Relaxed crystal structures

Cd2Sb2O7 (Fd-3m), relaxed in HSE06:
{"group": "Fd-3m", "origin": 2, "cell": {"a": 10.288}, "sites": [["Cd", "16c", 0, 0, 0], ["Sb", "16d", 0.5, 0.5, 0.5], ["O", "8a", 0.125, 0.125, 0.125], ["O", "48f", 0.428, 0.125, 0.125]]}

Cd2Sb2O7 (Imma), relaxed in HSE06:
{"group": "Imma", "cell": {"a": 7.235, "b": 10.214, "c": 7.39}, "sites": [["Cd", "4a", 0, 0, 0], ["Cd", "4d", 0.25, 0.25, 0.75], ["Sb", "4c", 0.25, 0.25, 0.25], ["Sb", "4b", 0, 0, 0.5], ["O", "4e", 0, 0.25, 0.1547], ["O", "8h", 0, 0.4037, 0.736], ["O", "16j", 0.2057, 0.3823, 0.4357]]}
